Relaxed surfaces of CsNaLu2Te4 (R-3m)

Miller indices refer to the conventional cell with roughly a = 4.4 Å, c = 48.7 Å. A slab's termination, or an adsorbate's site, needn't be the most stable one. Unless it was free, the lattice is the bulk crystal's, which may come from another functional.

A (01-18) slab (4 Cs, 8 Lu, 4 Na and 16 Te atoms), relaxed in r2SCAN+rVV10:
32
Lattice="4.3714 0 0 0 19.1365 0 0 0 26.8079" pbc="T T F"
Te 0 6.054 8.054
Cs 2.186 9.273 8.104
Te 0 16.371 8.48
Te 0 2.016 8.667
Lu 2.186 4.144 8.736
Na 2.186 18.722 8.682
Te 0 12.33 8.843
Lu 2.186 14.439 9.066
Cs 0 7.211 11.603
Na 0 16.76 11.642
Lu 0 2.04 11.719
Te 2.186 4.163 11.653
Lu 0 12.254 11.89
Te 2.186 19.102 11.875
Te 2.186 10.194 12.014
Te 2.186 14.399 11.964
Te 0 2.117 14.794
Te 0 17.048 14.844
Lu 2.186 0.056 14.918
Te 0 12.345 14.933
Lu 2.186 10.271 15.089
Cs 2.186 5.1 15.205
Te 0 8.147 15.155
Na 2.186 14.687 15.166
Lu 0 17.008 17.742
Te 2.186 19.117 17.965
Lu 0 8.166 18.072
Te 2.186 10.295 18.141
Na 0 12.725 18.126
Te 2.186 15.076 18.328
Cs 0 3.038 18.704
Te 2.186 6.256 18.754

A (0 1 -1 11) slab (8 Cs, 16 Lu, 8 Na and 32 Te atoms), relaxed in r2SCAN+rVV10:
64
Lattice="8.7427 0 0 2.1857 21.3769 0 0 0 27.8961" pbc="T T F"
Na 8.743 19.045 8.412
Te 2.21 21.034 8.598
Te 6.533 21.033 8.599
Te 4.373 3.715 8.657
Te 8.741 3.717 8.666
Lu 2.186 1.729 9.015
Lu 6.557 1.713 9.034
Cs 2.186 6.826 9.213
Cs 6.557 6.827 9.212
Te 4.371 9.699 10.419
Te 8.743 9.696 10.42
Te 4.371 13.722 10.596
Te 8.743 13.752 10.608
Lu 2.176 11.748 10.907
Lu 6.567 11.747 10.907
Na 2.233 15.979 11.026
Na 6.51 15.979 11.027
Te 4.371 18.403 11.423
Te 8.743 18.379 11.416
Lu 2.206 20.495 11.585
Lu 6.537 20.495 11.585
Te 2.186 1.234 11.891
Te 6.557 1.212 11.907
Cs 4.378 4.25 12.345
Cs 8.736 4.253 12.354
Te 2.192 7.136 13.251
Te 6.55 7.138 13.251
Lu 4.371 9.185 13.418
Lu 8.743 9.173 13.452
Te 2.186 11.3 13.763
Te 6.556 11.299 13.762
Na 4.372 13.625 13.945
Na 8.742 13.633 13.951
Te 2.185 15.958 14.133
Te 6.558 15.958 14.134
Lu 4.371 18.084 14.444
Lu 8.743 18.072 14.478
Te 2.179 20.122 14.645
Te 6.564 20.119 14.645
Cs 2.192 1.628 15.542
Cs 6.55 1.63 15.551
Te 8.743 4.646 16.005
Te 4.371 4.669 15.989
Lu 2.166 6.762 16.311
Lu 6.577 6.763 16.311
Te 4.371 8.879 16.48
Te 8.743 8.854 16.473
Na 2.139 11.278 16.87
Na 6.604 11.278 16.869
Lu 2.195 15.51 16.989
Lu 6.548 15.51 16.989
Te 4.372 13.505 17.289
Te 8.743 13.535 17.3
Te 4.371 17.561 17.476
Te 8.743 17.559 17.477
Cs 2.185 20.432 18.683
Cs 6.557 20.431 18.685
Lu 4.371 4.168 18.862
Lu 8.743 4.151 18.881
Te 2.187 2.164 19.23
Te 6.556 2.165 19.239
Te 2.161 6.223 19.298
Te 6.581 6.224 19.297
Na 4.371 8.212 19.484

A (0001) slab (2 Cs, 4 Lu, 2 Na and 8 Te atoms), relaxed in r2SCAN+rVV10:
16
Lattice="4.3714 0 0 0 7.5714 0 0 0 32.637" pbc="T T F"
Cs 0 0.04 8.55
Te 0 5.014 10.925
Te 2.186 1.325 10.978
Lu 2.186 6.303 12.607
Lu 0 2.563 12.673
Te 0 0.01 14.316
Te 2.186 3.812 14.348
Na 2.186 1.262 16.319
Na 0 5.048 16.319
Te 0 2.514 18.321
Te 2.186 6.283 18.289
Lu 2.186 3.792 20.03
Lu 0 7.533 19.964
Te 2.186 1.199 21.659
Te 0 5.081 21.713
Cs 0 2.484 24.087

A (01-15) slab (6 Cs, 12 Lu, 6 Na and 24 Te atoms), relaxed in r2SCAN+rVV10 with the first 22 atoms held:
48
Lattice="8.7427 0 0 2.1857 17.4385 0 0 0 26.9677" pbc="T T F"
Te 4.371 1.67 11.545
Te 8.743 1.67 11.545
Cs 4.371 16.069 11.719
Cs 8.743 16.069 11.719
Te 2.186 13.029 11.893
Te 6.557 13.029 11.893
Lu 4.371 11.003 12.46
Lu 8.743 11.003 12.46
Te 2.186 8.97 13.025
Te 6.557 8.97 13.025
Na 4.371 6.665 13.484
Na 8.743 6.665 13.484
Te 2.186 4.36 13.943
Te 6.557 4.36 13.943
Lu 4.371 2.326 14.507
Lu 8.743 2.326 14.507
Te 2.186 0.3 15.075
Te 6.557 0.3 15.075
Cs 2.186 14.699 15.248
Cs 6.557 14.699 15.248
Te 4.371 11.659 15.422
Te 8.743 11.659 15.422
Cs 2.183 17.016 7.572
Te 4.373 14.164 8.211
Te 8.741 14.157 8.205
Lu 2.187 12.392 9.075
Lu 6.555 12.401 9.076
Te 4.375 10.267 9.506
Te 8.739 10.268 9.511
Na 2.179 7.916 9.955
Na 6.564 7.914 9.955
Te 8.743 5.535 10.22
Te 4.371 5.57 10.246
Lu 2.2 3.771 11.147
Lu 6.543 3.771 11.147
Lu 2.2 9.558 15.82
Lu 6.543 9.558 15.82
Te 4.372 7.759 16.721
Te 8.743 7.794 16.747
Na 2.179 5.415 17.012
Na 6.564 5.413 17.013
Te 4.368 3.063 17.462
Te 8.747 3.062 17.457
Lu 2.187 0.929 17.891
Lu 6.556 0.937 17.892
Te 2.187 16.611 18.763
Te 6.556 16.604 18.756
Cs 8.746 13.752 19.395

A (0 1 -1 11) slab (8 Cs, 16 Lu, 8 Na and 32 Te atoms), relaxed in r2SCAN+rVV10 with the first 30 atoms held:
64
Lattice="8.7427 0 0 2.1857 21.3769 0 0 0 27.8961" pbc="T T F"
Te 4.371 0.469 11.909
Te 8.743 0.469 11.909
Lu 2.186 2.568 12.042
Lu 6.557 2.568 12.042
Te 4.371 4.674 12.181
Te 8.743 4.674 12.181
Na 2.186 7.001 12.509
Na 6.557 7.001 12.509
Te 4.371 9.328 12.836
Te 8.743 9.328 12.836
Lu 2.186 11.434 12.975
Lu 6.557 11.434 12.975
Te 4.371 13.534 13.108
Te 8.743 13.534 13.108
Cs 2.186 16.46 13.948
Cs 6.557 16.46 13.948
Te 4.371 19.387 14.788
Te 8.743 19.387 14.788
Lu 4.371 0.11 14.921
Lu 8.743 0.11 14.921
Te 2.186 2.216 15.06
Te 6.557 2.216 15.06
Na 4.371 4.543 15.388
Na 8.743 4.543 15.388
Te 2.186 6.87 15.715
Te 6.557 6.87 15.715
Lu 4.371 8.976 15.854
Lu 8.743 8.976 15.854
Te 2.186 11.075 15.987
Te 6.557 11.075 15.987
Cs 8.742 0.468 7.996
Te 2.218 3.045 9.004
Te 6.525 3.045 9.005
Te 6.564 7.123 9.148
Te 2.179 7.125 9.153
Lu 4.371 5.132 9.345
Lu 8.743 5.104 9.345
Na 4.373 9.397 9.624
Na 8.741 9.401 9.624
Te 2.186 11.854 9.912
Te 6.557 11.85 9.924
Te 2.186 15.981 10.045
Te 6.557 15.957 10.035
Lu 4.368 13.95 10.263
Lu 8.746 13.95 10.263
Cs 4.416 18.934 10.917
Cs 8.698 18.935 10.916
Cs 4.327 13.987 16.979
Cs 8.787 13.986 16.98
Lu 4.375 18.971 17.633
Lu 8.739 18.971 17.633
Te 6.557 16.939 17.851
Te 2.185 16.964 17.861
Te 2.186 21.071 17.972
Te 6.557 21.067 17.984
Na 2.184 2.147 18.272
Na 6.559 2.143 18.272
Lu 2.186 6.412 18.551
Lu 6.557 6.44 18.551
Te 4.379 4.419 18.743
Te 8.736 4.421 18.748
Te 4.339 8.499 18.892
Te 8.775 8.499 18.892
Cs 6.557 11.076 19.9

A (01-18) slab (6 Cs, 12 Lu, 6 Na and 24 Te atoms), relaxed in r2SCAN+rVV10 with the first 16 atoms held:
48
Lattice="4.3714 0 0 0 19.1365 0 0 0 33.2401" pbc="T T F"
Te 0 2.137 14.622
Lu 2.186 0.041 14.806
Cs 2.186 5.157 15.012
Te 0 12.375 15.038
Na 2.186 14.725 15.012
Te 0 17.075 14.986
Lu 2.186 10.272 15.218
Te 0 8.177 15.402
Te 2.186 0.14 17.838
Lu 0 17.181 18.022
Cs 0 3.16 18.228
Na 0 12.728 18.228
Te 2.186 15.078 18.202
Te 2.186 10.378 18.254
Lu 0 8.275 18.434
Te 2.186 6.179 18.618
Te 0 6.097 8.074
Cs 2.186 9.268 8.155
Te 0 2.021 8.536
Te 0 16.33 8.497
Lu 2.186 4.159 8.644
Na 2.186 18.695 8.59
Te 0 12.286 8.923
Lu 2.186 14.401 9.074
Te 2.186 4.132 11.542
Lu 0 2.008 11.585
Cs 0 7.195 11.705
Na 0 16.739 11.705
Te 2.186 19.067 11.768
Lu 0 12.23 11.982
Te 2.186 14.377 11.967
Te 2.186 10.172 12.13
Te 0 17.281 21.11
Te 0 13.075 21.273
Lu 2.186 15.222 21.258
Cs 2.186 1.122 21.535
Te 0 8.386 21.472
Na 2.186 10.714 21.535
Te 0 4.184 21.698
Lu 2.186 6.309 21.655
Lu 0 13.052 24.166
Te 2.186 15.167 24.317
Lu 0 4.157 24.596
Te 2.186 6.295 24.704
Na 0 8.758 24.65
Te 2.186 11.123 24.743
Cs 0 18.185 25.085
Te 2.186 2.22 25.167
